Relaxed structures from a DFT study of the (-113) twin boundary in monoclinic HfO2

They can include metastable forms and reference structures, such as a clean host or a free molecule. Learned potentials proposed many of the starting structures, and made any amorphous part.

One form of the boundary (72 Hf and 144 O atoms), relaxed in r2SCAN:
216
Lattice="7.2799 0 0 -2.8831 11.5474 0 2.5772 -5.2457 30.5485" pbc="T T T"
Hf 0.819 2.748 0.149
O 4.352 4.663 0.232
Hf -0.282 8.828 0.327
O 2.82 2.276 0.367
O 2.987 6.803 0.37
O 4.711 0.596 0.515
O 6.214 2.597 1.145
O 0.815 0.902 1.213
Hf 1.084 5.988 1.339
O 5.106 7.995 1.259
Hf 2.819 0.452 1.492
O 3.575 10.009 1.495
Hf 4.528 6.001 1.775
O -0.785 5.491 1.933
Hf 6.257 0.472 1.976
O 0.827 7.949 2.005
O -0.648 10.039 2.018
O 1.121 3.86 2.115
O 2.627 5.879 2.797
O 4.488 4.181 2.891
Hf 4.784 9.199 3.032
O 4.327 -0.379 3.066
O 2.846 1.71 3.077
Hf -0.792 3.69 3.101
O 7.452 -0.344 3.549
O 5.905 1.732 3.594
Hf 2.638 3.696 3.595
Hf 0.883 9.197 3.618
O 4.81 7.087 3.654
O 2.965 8.864 4.071
O -0.989 9.02 4.455
O 0.718 2.859 4.565
Hf 2.907 6.83 4.622
Hf 4.007 0.969 4.686
O -0.727 4.986 4.67
O 0.944 7.388 4.741
Hf 0.232 0.898 5.137
O 3.802 2.897 5.168
O 2.255 4.973 5.19
Hf -1.015 6.975 5.334
O 2.273 0.527 5.683
O 1.104 10.087 5.778
O 5.61 0.626 5.872
O 4.302 6.342 6.052
O 7.584 -0.983 6.197
Hf 0.254 4.041 6.286
Hf 3.801 4.392 6.692
Hf -0.677 10.245 6.847
Hf 2.842 10.321 6.828
O -0.16 5.905 6.979
O -1.016 8.251 7.001
O 0.214 1.887 7.138
O 5.668 3.535 7.056
O 2.016 3.567 7.176
O 2.074 7.06 8.016
O 3.563 9.185 8.306
O 5.363 -0.036 8.367
O 1.928 -0.178 8.531
Hf 1.805 1.938 8.477
Hf 5.78 2.012 8.521
O 3.969 5.262 8.498
Hf 0.21 7.297 8.462
O 3.8 2.325 8.692
O 0.622 9.394 8.82
Hf 3.78 7.276 9.021
O 1.847 3.655 9.618
O 0.188 1.822 9.778
O -1.498 8.074 9.823
O 5.699 3.557 9.933
Hf 5.397 -1.392 9.985
O -0.02 5.987 10.01
Hf 3.72 4.126 10.236
Hf 2.002 -1.45 10.31
O 2.734 8.111 10.539
O 7.29 -1.033 10.599
Hf 0.225 4.06 10.716
O 4.237 6.096 10.838
O 5.357 0.597 10.86
O 3.829 -1.373 11.404
O 2.005 0.398 11.359
Hf -1.16 6.912 11.625
Hf 7.238 0.807 11.728
O 3.599 2.753 11.731
O 2.148 4.911 11.733
Hf 3.833 0.791 12.237
Hf 2.726 6.861 12.225
O 6.433 4.96 12.279
O 0.715 7.325 12.314
O -1.208 9.004 12.34
O 0.557 2.785 12.352
O 5.728 1.641 13.249
O 4.65 7.047 13.214
O 7.16 -0.478 13.304
Hf 2.483 3.626 13.343
O 2.693 8.689 13.273
Hf 0.675 9.127 13.408
O 2.732 1.645 13.843
Hf 6.326 3.615 13.814
O 4.168 -0.451 13.933
Hf 4.587 9.136 13.925
O 4.331 4.106 14.012
O 2.446 5.801 14.164
O 2.05 -1.609 14.844
O 0.948 3.774 14.804
Hf 6.071 0.4 14.93
O 6.321 5.414 14.979
O 0.559 7.844 15.003
Hf 4.337 5.935 15.144
Hf 2.638 0.367 15.404
O 6.415 -1.542 15.545
O 0.653 0.888 15.57
Hf 0.903 5.902 15.618
O 6.026 2.527 15.745
O 4.924 7.911 15.704
O 4.528 0.5 16.385
O 2.643 2.195 16.537
Hf 2.387 -2.834 16.623
O 2.806 6.753 16.615
Hf 0.648 2.687 16.735
O 4.242 4.657 16.706
Hf 6.3 -2.825 17.141
Hf 4.491 2.675 17.205
O -0.186 6.78 17.245
O 4.281 -2.388 17.276
O 2.324 -0.745 17.335
O 1.246 4.66 17.299
O 8.183 -2.702 18.208
O 6.259 -1.023 18.235
O 6.417 3.517 18.196
Hf 4.248 -0.559 18.323
O 0.541 1.342 18.269
Hf 3.141 5.51 18.312
O 4.826 1.39 18.816
O 3.375 3.549 18.818
Hf -0.263 5.494 18.82
Hf 8.134 -0.61 18.924
O 3.145 7.675 19.144
O 4.969 5.903 19.189
O 2.737 0.206 19.711
O 1.617 5.705 19.689
Hf 6.749 2.241 19.833
O -0.316 7.335 19.949
O 4.24 -1.809 20.01
Hf 4.972 7.751 20.238
Hf 3.254 2.176 20.313
O 6.994 0.315 20.539
O 1.275 2.745 20.616
Hf 1.577 7.694 20.563
O 8.472 -1.772 20.726
O 6.786 4.48 20.771
O 5.127 2.647 20.931
Hf 3.194 -0.974 21.527
O 6.352 -3.092 21.729
O 3.174 3.976 21.856
Hf 1.194 4.29 22.028
O 5.046 6.48 22.017
Hf 6.764 -0.995 22.086
O 3.005 1.04 22.05
Hf 5.169 4.364 22.071
O 3.411 -2.883 22.242
O 1.611 6.338 22.182
O 4.9 -0.758 22.533
O 4.958 2.735 23.372
O 6.761 4.415 23.411
O 7.99 -1.95 23.548
O 1.306 2.766 23.493
O 7.134 0.397 23.57
Hf 4.132 -4.02 23.721
Hf 7.651 -3.943 23.701
Hf 3.173 1.91 23.857
Hf 6.72 2.26 24.262
O -0.61 7.284 24.352
O 2.672 -0.04 24.496
O 1.364 5.676 24.676
O 5.87 -3.785 24.77
O 4.701 5.775 24.865
Hf 7.989 -0.673 25.214
O 4.719 1.328 25.358
O 3.172 3.404 25.38
Hf 6.742 5.404 25.411
O 6.03 -1.086 25.808
Hf 4.067 -0.528 25.927
O 7.701 1.316 25.878
Hf 2.967 5.332 25.863
O 6.256 3.442 25.983
O 7.963 -2.719 26.094
O 4.009 -2.563 26.477
Hf 6.091 -2.895 26.931
O 2.164 -0.786 26.894
Hf 4.336 2.606 26.954
O 1.069 4.57 26.955
O -0.478 6.646 27
Hf 0.486 2.612 27.448
Hf 2.19 -2.898 27.517
O 4.128 4.591 27.471
O 2.647 6.68 27.482
O 2.486 2.121 27.657
O 4.347 0.423 27.751
O 5.853 2.441 28.434
O 7.622 -3.737 28.531
O 6.147 -1.648 28.544
O 7.759 0.811 28.615
Hf 0.717 5.829 28.572
Hf 2.446 0.3 28.774
O 3.399 -3.707 29.053
Hf 4.155 5.85 29.057
Hf 5.89 0.314 29.209
O 1.868 -1.693 29.29
O 6.159 5.4 29.335
O 0.76 3.705 29.404
O 2.263 5.705 30.034
Hf 7.256 -2.527 30.222
O 3.987 -0.502 30.179
O 4.154 4.026 30.181
O 2.622 1.639 30.317
Hf 6.155 3.553 30.4

One form of the boundary (72 Hf and 144 O atoms), relaxed in r2SCAN:
216
Lattice="7.2799 0 0 -2.8831 11.5474 0 0 0 29.8845" pbc="T T T"
O 4.709 0.592 0.404
O 2.915 6.773 0.413
O 3.297 2.719 0.523
O 4.856 5.11 0.492
Hf -2.196 10.128 0.547
Hf -0.416 4.641 0.621
Hf 1.215 10.147 1.009
O 0.378 0.536 1.1
O 6.273 2.665 1.143
Hf 2.975 4.681 1.14
O 3.222 9.696 1.244
O 5.093 7.995 1.347
Hf 4.389 1.854 2.116
O 1.11 3.843 2.053
O -0.681 9.991 2.062
O -0.292 5.939 2.18
O 1.267 8.402 2.212
Hf 3.243 7.87 2.402
Hf 0.571 1.866 2.627
O 4.07 3.78 2.716
O 2.537 1.341 2.836
Hf -0.643 7.881 2.812
O 2.668 5.886 2.888
O 1.525 11.287 2.874
O 5.951 1.686 3.549
Hf 0.79 5.08 3.822
O 4.807 6.983 3.848
O 0.569 0.059 3.915
O 3.571 9.194 3.981
Hf -0.345 11.098 4.01
O 0.425 7.032 4.297
Hf 2.999 11.104 4.254
Hf 4.229 4.981 4.35
O 0.905 2.966 4.489
O -1.052 4.542 4.529
O -1.004 9.114 4.643
O 1.25 10.205 5.248
O 4.263 3.085 5.309
O 2.356 4.812 5.298
Hf 6.319 2.656 5.515
Hf 4.437 8.101 5.62
O 2.81 0.758 5.651
O 2.491 7.633 5.821
Hf 0.514 8.288 5.925
O 5.753 0.609 5.964
Hf 2.418 2.796 6.091
O 4.424 5.94 6.421
O 0.652 1.796 6.635
O 0.478 6.128 6.568
O -1.316 7.814 7.076
O 4.351 9.763 7.051
Hf 2.371 5.951 7.196
Hf 1.102 11.48 7.171
O 6.05 3.689 7.277
Hf 0.172 0.177 7.746
O 0.968 9.463 7.665
Hf -1.097 5.706 7.771
O 3.765 2.041 7.866
O 2.153 3.99 7.891
O 2.85 7.57 8.307
O 5.559 0.354 8.374
O 2.225 0.166 8.521
Hf 4.616 8.57 8.851
Hf 5.596 2.515 9.017
O 0.671 6.383 8.978
O 0.293 1.86 9.121
Hf 2.239 2.327 9.323
O 5.008 6.532 9.291
Hf 1.237 8.429 9.427
O -0.819 8.859 9.634
O 4.555 10.585 9.645
O -0.948 4.431 9.694
O 4.077 3.34 10.299
O 1.147 10.315 10.414
O 3.104 8.74 10.453
O 5.507 1.259 10.645
Hf -0.853 10.755 10.592
Hf 0.8 5.331 10.689
Hf 4.736 5.324 10.932
O 1.372 3.42 10.962
O 2.767 5.833 11.027
O 2.608 1.209 11.094
Hf 2.988 10.854 11.121
O 0.869 7.459 11.393
O 0.469 0.112 12.054
Hf 4.438 2.107 12.13
O -0.674 5.514 12.068
O 4.736 7.115 12.106
O -1.012 9.554 12.226
Hf 2.769 7.639 12.316
Hf 1.045 2.096 12.54
O 6.348 2.628 12.73
O 4.79 0.165 12.762
Hf -0.693 7.628 12.826
O 4.401 4.218 12.88
O 3.309 9.617 12.89
O 2.894 2.222 13.595
O 1.024 3.922 13.699
O 2.577 6.31 13.842
O 1.191 8.439 13.799
Hf -2.107 10.455 13.803
Hf -0.983 4.374 13.934
Hf 1.783 10.415 14.321
Hf 2.886 4.355 14.396
O -1.785 8.492 14.419
O -0.225 10.884 14.45
O 0.716 0.999 14.529
O -0.373 6.366 14.538
O 4.77 5.181 15.346
O 4.622 0.664 15.435
O 3.68 10.548 15.355
O 6.182 3.055 15.465
Hf 1.511 7.193 15.489
Hf 2.614 1.133 15.564
O 1.82 5.238 16.042
Hf 5.38 7.174 15.951
Hf 6.504 1.092 16.082
O 3.206 3.109 16.086
O 3.373 7.625 16.186
O 1.502 9.326 16.289
O 1.088 1.931 16.995
O -0.004 7.33 17.005
Hf 5.09 3.919 17.058
O -0.393 11.382 17.123
O -1.951 8.92 17.154
Hf 3.352 9.451 17.344
Hf 1.628 3.908 17.569
O 5.409 1.994 17.658
O -0.339 4.432 17.778
O 5.07 6.034 17.816
Hf -0.042 9.441 17.754
O 3.928 11.435 17.83
O 3.528 4.088 18.491
Hf 1.409 0.694 18.764
O 1.789 10.338 18.791
O 1.63 5.714 18.857
O 3.025 8.127 18.923
Hf -0.339 6.223 18.952
Hf 3.597 6.217 19.196
O -1.11 10.289 19.239
Hf 5.25 0.793 19.292
O 1.293 2.808 19.431
O 3.25 1.232 19.471
O 0.32 8.207 19.585
O -0.158 0.962 20.24
O 5.345 7.116 20.19
O 5.215 2.688 20.251
Hf 3.16 3.118 20.458
O -0.612 5.016 20.594
Hf 2.158 9.22 20.562
O 4.104 9.688 20.763
O 3.725 5.165 20.906
Hf -1.199 9.033 20.867
Hf -0.219 2.977 21.034
O 2.172 11.381 21.363
O -1.162 11.193 21.51
O 1.547 3.977 21.577
O 2.244 7.558 21.993
O 0.631 9.507 22.019
Hf 5.493 5.841 22.113
Hf 4.225 11.37 22.138
O 3.428 2.085 22.219
O -1.653 7.858 22.608
Hf 3.295 0.067 22.713
Hf 2.026 5.596 22.688
O 0.046 1.784 22.833
O 5.713 3.733 22.808
O 3.745 9.751 23.25
O 3.919 5.42 23.316
O -0.027 5.607 23.464
Hf 1.979 8.751 23.793
O -1.356 10.938 23.92
Hf 3.882 3.259 23.96
O 1.906 3.914 24.063
O 1.587 10.789 24.233
Hf -0.041 3.447 24.265
Hf -1.922 8.892 24.369
O 3.147 1.343 24.636
O 2.041 6.736 24.587
O 0.134 8.462 24.576
O 5.401 2.433 25.241
O 5.448 7.006 25.356
O 3.492 8.581 25.396
Hf 0.168 6.566 25.534
Hf 1.398 0.443 25.631
O 3.972 4.515 25.587
Hf 4.742 0.45 25.874
O 0.826 2.353 25.904
O -0.41 4.565 26.036
O 3.828 11.488 25.97
Hf 3.607 6.467 26.063
O -1.554 9.862 26.335
O 2.872 0.26 27.01
O 1.729 5.662 26.997
O 1.859 10.206 27.048
Hf 5.04 3.667 27.073
O 0.327 7.767 27.169
Hf 3.826 9.682 27.258
Hf 1.154 3.677 27.483
O 3.13 3.146 27.672
O 4.689 5.609 27.704
O 5.077 1.556 27.822
O 3.287 7.705 27.832
Hf 0.008 9.693 27.768
O -0.696 3.552 28.537
O 1.175 1.851 28.641
Hf 1.422 6.866 28.745
O -1.876 8.882 28.741
O 4.019 11.011 28.784
Hf 3.182 1.4 28.876
Hf 6.592 1.419 29.338
Hf 4.812 6.906 29.263
O -0.459 6.437 29.392
O 1.1 8.829 29.361
O 1.482 4.775 29.472
O -0.312 10.955 29.481

One form of the boundary (78 Hf and 156 O atoms), relaxed in r2SCAN:
234
Lattice="7.2799 0 0 -2.8831 11.5474 0 -3.3429 1.2521 32.7989" pbc="T T T"
Hf 3.01 8.535 0.233
Hf 4.773 3.033 0.278
O -0.665 10.486 0.258
O 0.772 1.037 0.35
O 5.022 8.074 0.371
O -0.342 6.4 0.474
O 2.9 2.214 1.18
O 1.499 4.342 1.326
O 1.115 8.399 1.264
Hf 6.173 0.2 1.356
O 3.046 6.745 1.357
Hf 5.044 6.262 1.484
Hf 2.325 0.219 1.808
O 5.833 2.147 1.914
O 4.454 4.277 1.986
Hf 1.16 6.294 1.987
O 1.446 11.326 2.142
O 3.308 9.634 2.185
O -2.453 11.633 2.822
Hf 2.558 3.466 2.912
O -0.715 5.457 2.921
O -0.53 10.018 3.04
O -2.139 7.526 3.079
Hf 1.462 9.486 3.28
Hf 5.972 3.49 3.442
O 2.604 1.414 3.605
O 0.685 2.993 3.634
O 2.249 5.372 3.572
O 0.849 7.495 3.724
Hf -2.43 9.491 3.683
O 4.083 3.343 4.404
O 2.992 8.577 4.639
Hf 0.673 1.166 4.715
O 5.992 1.659 4.655
Hf -1.059 6.691 4.69
Hf 4.054 1.216 5.028
O 1.688 10.759 4.971
Hf 2.397 6.6 5.164
O -1.284 8.639 5.208
O -1.03 4.489 5.34
O -2.842 10.734 5.336
O 4.402 6.178 5.515
O 2.284 0.343 5.787
O 0.507 6.381 6.105
O 2.415 4.753 6.33
O 0.91 2.404 6.411
Hf 4.403 4.258 6.501
Hf 2.718 9.696 6.539
O 3.85 2.264 6.748
Hf -1.048 10.121 6.692
Hf 0.432 4.31 6.786
O 0.687 9.053 6.922
O 2.626 7.609 7.082
O -2.655 9.101 7.427
Hf 2.203 1.475 7.782
O -1.297 3.821 7.801
O -2.133 11.58 7.881
O -1.269 6.758 8.059
Hf 0.721 7.346 8.116
O 0.392 11.371 8.07
O 4 5.16 8.515
Hf 4.152 7.409 8.452
O 2.701 10.404 8.471
O 0.71 5.078 8.729
O 2.209 2.778 9.306
O 2.267 6.893 9.52
Hf -1.385 4.939 9.557
O 0.544 8.732 9.603
Hf -2.779 10.73 9.601
Hf 1.111 10.713 9.88
Hf 2.461 4.773 10.016
O -2.676 8.625 9.993
O 0.154 1.203 10.346
O -0.883 11.077 10.318
O -0.803 6.612 10.582
O 4.052 1.081 10.801
O -1.551 3.483 10.961
O 4.215 5.591 11.013
O 2.991 10.875 11.017
Hf 2.018 1.506 11.228
Hf 1.001 7.594 11.278
Hf -1.388 1.484 11.637
O 1.339 5.533 11.571
Hf -2.364 7.542 11.738
O 2.752 3.486 11.758
O 2.866 7.948 11.988
O 0.961 9.687 11.979
O 0.588 2.364 12.673
Hf 4.62 4.331 12.715
O -2.403 9.432 12.659
O -0.495 7.78 12.772
Hf 2.844 9.847 12.94
O -0.817 11.835 12.861
Hf 1.22 4.308 13.206
O 4.896 2.391 13.264
O -0.784 4.816 13.377
Hf -0.554 9.871 13.446
O -3.849 11.859 13.433
O -2.67 6.458 13.581
O 3.112 4.478 14.219
O 1.209 6.145 14.341
Hf 0.926 1.134 14.405
O 1.338 10.669 14.399
O 2.791 8.587 14.549
Hf -0.782 6.617 14.598
Hf 4.812 1.113 14.891
Hf 3.06 6.612 15.05
O -1.664 10.718 15.029
O 2.812 1.58 15.08
O 0.902 3.234 15.162
O -0.217 8.623 15.189
O -0.585 1.24 15.922
O 4.799 2.925 15.978
O -2.328 7.428 16.049
O -0.9 5.323 16.136
Hf 1.669 9.445 16.119
Hf 2.795 3.377 16.19
Hf -1.741 9.422 16.609
Hf -0.615 3.354 16.68
O 3.382 5.372 16.749
O 1.954 7.477 16.663
O -3.745 9.875 16.821
O 1.639 11.559 16.877
O 1.271 4.177 17.61
O 0.152 9.565 17.636
Hf -2.006 6.187 17.749
O -1.758 11.22 17.719
O 2.718 2.081 17.77
Hf -3.758 11.687 17.908
O -1.737 4.212 18.25
Hf 1.836 6.183 18.201
O -0.284 2.13 18.4
Hf 0.128 11.666 18.393
O -0.155 6.655 18.458
O -2.058 8.321 18.58
O 3.724 6.342 19.218
O 4.903 0.94 19.366
Hf 1.608 2.929 19.353
O 1.838 7.983 19.422
O -3.842 10.409 19.534
Hf -0.166 8.492 19.593
O 1.871 0.964 19.938
Hf -1.79 2.953 19.859
O 1.549 5.019 20.027
O 3.457 3.368 20.14
Hf -3.566 8.468 20.084
O 0.466 10.435 20.126
O 0.093 3.113 20.82
O -1.812 4.852 20.811
O -1.698 9.313 21.041
Hf 3.418 5.258 21.061
O -0.285 7.266 21.228
Hf 2.442 11.315 21.162
Hf 0.053 5.206 21.521
Hf -0.964 11.294 21.571
O -1.937 1.924 21.782
O -3.161 7.209 21.785
O 2.605 9.316 21.838
O -2.998 11.718 21.998
O 1.857 6.188 22.217
O 1.937 1.722 22.481
O 0.9 11.596 22.453
O 3.73 4.174 22.806
Hf -1.407 8.026 22.782
Hf -0.057 2.087 22.919
Hf 3.833 2.07 23.198
O 0.51 4.067 23.196
Hf 2.438 7.86 23.242
O -1.213 5.906 23.279
O -1.156 10.022 23.493
O 0.344 7.721 24.07
O -1.647 2.395 24.328
Hf -3.098 5.391 24.347
O -2.946 7.64 24.284
O 0.662 1.429 24.729
Hf 0.333 5.454 24.683
O 2.323 6.041 24.74
O 3.187 1.219 24.918
O 2.351 8.979 24.998
Hf -1.149 11.325 25.017
O 3.709 3.698 25.372
O -1.572 5.19 25.717
O 0.367 3.746 25.877
Hf 0.622 8.489 26.013
Hf 2.101 2.679 26.107
O -2.796 10.535 26.051
Hf -1.664 3.104 26.26
Hf -3.349 8.541 26.298
O 0.144 10.395 26.388
O -1.361 8.046 26.469
O 0.547 6.418 26.694
O -1.23 12.456 27.012
O -3.348 6.622 27.284
O 3.896 2.065 27.463
O 2.084 8.31 27.459
O 2.338 4.16 27.591
Hf -1.343 6.2 27.635
O -0.634 2.04 27.828
Hf -3 11.584 27.771
Hf 2.113 6.109 28.109
O -4.938 11.141 28.144
Hf 0.381 11.633 28.084
O -1.938 4.222 28.16
O -3.029 9.457 28.395
Hf 3.484 3.309 29.116
O 0.205 5.304 29.075
O -1.195 7.427 29.227
O 0.369 9.806 29.164
O -1.55 11.385 29.194
Hf -4.918 9.31 29.357
Hf -0.408 3.313 29.519
O 3.193 5.273 29.719
O 1.584 2.782 29.759
O 1.769 7.342 29.877
Hf -1.504 9.334 29.887
O 3.507 1.167 29.977
O -2.254 3.166 30.613
O -0.392 1.474 30.657
Hf -0.106 6.505 30.812
O -3.4 8.522 30.813
O -4.78 10.652 30.885
Hf -1.271 12.58 30.991
Hf -3.99 6.537 31.315
O -1.992 6.055 31.442
Hf -5.119 12.599 31.443
O -0.061 4.4 31.535
O -0.445 8.458 31.473
O -1.846 10.586 31.618
O 1.396 6.399 32.325
O -3.969 4.725 32.427
O 0.282 11.763 32.448
O 1.718 2.313 32.541
Hf -3.719 9.767 32.521
Hf -1.956 4.265 32.566

One form of the boundary (72 Hf and 144 O atoms), relaxed in r2SCAN:
216
Lattice="7.2799 0 0 -2.8831 11.5474 0 -0.2302 0.2914 29.9493" pbc="T T T"
O 4.704 0.598 0.407
O 2.909 6.767 0.436
O 3.309 2.736 0.515
O 4.859 5.111 0.492
Hf -2.195 10.125 0.542
Hf -0.411 4.644 0.612
Hf 1.222 10.147 1.002
O 0.374 0.529 1.095
O 6.275 2.67 1.143
Hf 2.973 4.686 1.15
O 3.22 9.679 1.22
O 5.099 7.994 1.353
O 1.114 3.851 2.035
Hf 4.383 1.87 2.121
O -0.678 9.99 2.05
O -0.287 5.935 2.19
O 1.266 8.409 2.237
Hf 3.245 7.879 2.411
Hf 0.555 1.864 2.614
O 4.067 3.806 2.721
O 2.534 1.356 2.827
Hf -0.64 7.869 2.823
O 2.654 5.888 2.933
O 1.525 11.291 2.863
O 5.94 1.691 3.544
Hf 0.788 5.083 3.825
O 0.57 0.065 3.894
O 4.789 7.002 3.85
O 3.57 9.233 3.963
Hf -0.347 11.061 3.953
O 0.409 7.017 4.339
Hf 2.99 11.138 4.273
O 0.868 2.97 4.443
Hf 4.203 5.006 4.383
O -1.065 4.595 4.555
O -0.998 9.126 4.614
O 4.27 3.061 5.237
O 1.236 10.246 5.252
O 2.33 4.779 5.399
Hf 6.31 2.716 5.534
O 2.768 0.752 5.598
Hf 4.44 8.163 5.608
O 2.508 7.696 5.863
O 5.834 0.647 5.981
Hf 2.421 2.709 5.963
Hf 0.519 8.298 5.952
O 4.386 5.985 6.421
O 0.651 1.963 6.707
O 0.528 6.197 6.709
O -1.329 7.87 6.99
O 4.238 9.827 7.121
Hf 0.924 11.516 7.21
O 5.958 3.757 7.269
Hf 2.423 6.025 7.3
O 0.832 9.572 7.668
Hf 0.013 0.314 7.77
O 3.412 2.446 7.809
Hf -1.16 5.819 7.802
O 5.322 0.637 8.317
O 2.564 7.682 8.388
O 2.098 0.256 8.461
O 1.856 4.576 8.683
Hf 4.384 8.703 8.926
Hf 5.433 2.686 9.046
O 0.12 1.997 9.137
O 0.197 6.733 9.136
O 4.745 6.626 9.202
Hf 2.012 2.615 9.405
Hf 1.006 8.595 9.495
O -1.051 9.061 9.643
O 4.345 10.799 9.644
O -1.095 4.57 9.666
O 3.961 3.489 10.369
O 0.973 10.501 10.416
O 2.953 8.915 10.479
Hf 0.772 5.482 10.595
Hf -1.035 10.942 10.61
O 5.371 1.402 10.665
Hf 4.654 5.479 10.94
O 2.444 1.381 11.091
O 1.161 3.55 11.091
O 2.673 5.991 11.111
Hf 2.819 11.004 11.176
O 0.791 7.633 11.442
O -0.745 5.641 12.043
O 0.328 0.243 12.088
O 4.652 7.285 12.068
Hf 4.308 2.264 12.16
O -1.117 9.709 12.239
Hf 2.669 7.771 12.363
Hf 0.901 2.224 12.617
O 4.623 0.3 12.782
O 6.202 2.742 12.807
Hf -0.787 7.76 12.838
O 4.289 4.381 12.91
O 3.181 9.762 12.925
O 2.78 2.362 13.624
O 0.896 4.037 13.79
O 1.073 8.582 13.843
Hf -2.216 10.578 13.833
O 2.471 6.454 13.881
Hf -1.098 4.526 13.959
Hf 2.768 4.496 14.423
O -1.905 8.614 14.424
Hf 1.662 10.557 14.356
O -0.346 11.019 14.499
O 0.605 1.135 14.573
O -0.489 6.507 14.554
O 4.656 5.331 15.395
O 3.562 10.704 15.376
O 4.513 0.82 15.451
O 6.072 3.224 15.525
Hf 1.398 7.342 15.526
Hf 2.504 1.282 15.593
Hf 5.264 7.313 15.99
Hf 6.383 1.261 16.117
O 3.093 3.257 16.106
O 1.696 5.384 16.068
O 3.27 7.802 16.159
O 1.386 9.477 16.325
O 0.985 2.077 17.025
O -0.122 7.458 17.039
Hf 4.954 4.079 17.111
O -2.035 9.097 17.142
O -0.457 11.539 17.167
Hf 3.266 9.615 17.332
Hf 1.498 4.068 17.586
O 5.284 2.129 17.71
Hf -0.141 9.575 17.79
O -0.486 4.553 17.881
O 4.912 6.198 17.906
O 3.839 11.596 17.861
O 3.375 4.205 18.507
Hf 1.348 0.835 18.773
O 1.493 5.848 18.838
O 3.006 8.288 18.858
O 1.723 10.457 18.858
Hf -0.487 6.359 19.009
Hf 5.202 0.897 19.339
O -1.204 10.436 19.284
Hf 3.394 6.357 19.354
O 3.193 1.338 19.534
O 1.214 2.923 19.471
O 0.205 8.35 19.58
O -0.178 1.039 20.305
O 5.218 2.778 20.307
O 5.262 7.268 20.284
Hf 3.16 3.244 20.454
Hf 2.155 9.223 20.544
O -0.579 5.213 20.747
O 3.969 5.106 20.813
O 4.047 9.841 20.812
Hf -1.266 9.153 20.903
Hf -0.218 3.135 21.024
O 2.31 7.262 21.267
O 2.069 11.583 21.488
O 1.602 4.156 21.561
O -1.155 11.202 21.632
Hf 5.327 6.019 22.148
O 0.754 9.393 22.14
Hf 4.154 11.525 22.179
O 3.334 2.267 22.281
Hf 1.744 5.814 22.649
Hf 3.242 0.323 22.739
O -1.792 8.082 22.68
O -0.071 2.011 22.828
O 5.495 3.968 22.96
O 3.638 5.641 23.24
O 3.515 9.876 23.242
O -0.22 5.854 23.528
Hf 3.648 3.54 23.997
Hf 1.746 9.13 23.986
O -1.667 11.192 23.968
O 1.658 4.142 24.087
Hf -0.273 3.675 24.341
Hf -2.143 9.123 24.415
O 1.399 11.087 24.351
O 1.837 7.06 24.55
O 2.93 1.592 24.697
O -0.103 8.777 24.712
O 5.164 2.713 25.335
O 5.231 7.244 25.395
O 3.298 8.868 25.507
O 3.758 4.821 25.611
Hf -0.036 6.832 25.566
Hf 1.177 0.7 25.676
Hf 4.514 0.777 25.996
O 0.597 2.606 25.986
O -0.623 4.836 26.099
Hf 3.379 6.756 26.124
O 3.597 11.773 26.055
O -1.774 10.148 26.405
O 1.513 5.951 27.016
O 2.641 0.548 27.086
Hf 4.807 3.97 27.127
O 1.633 10.483 27.123
O 0.1 8.033 27.228
Hf 3.612 9.975 27.335
Hf 0.922 3.96 27.538
O 2.901 3.43 27.712
O 4.454 5.903 27.759
Hf -0.217 9.969 27.828
O 4.844 1.848 27.899
O 3.052 7.987 27.914
O -0.933 3.845 28.597
O 0.947 2.16 28.729
Hf 1.194 7.152 28.799
O -2.109 9.169 28.806
Hf 2.944 1.692 28.948
O 3.793 11.31 28.854
Hf 4.578 7.195 29.337
Hf 6.361 1.713 29.408
O 0.858 9.102 29.434
O 1.257 5.072 29.514
O -0.692 6.727 29.457
O -0.537 11.241 29.542
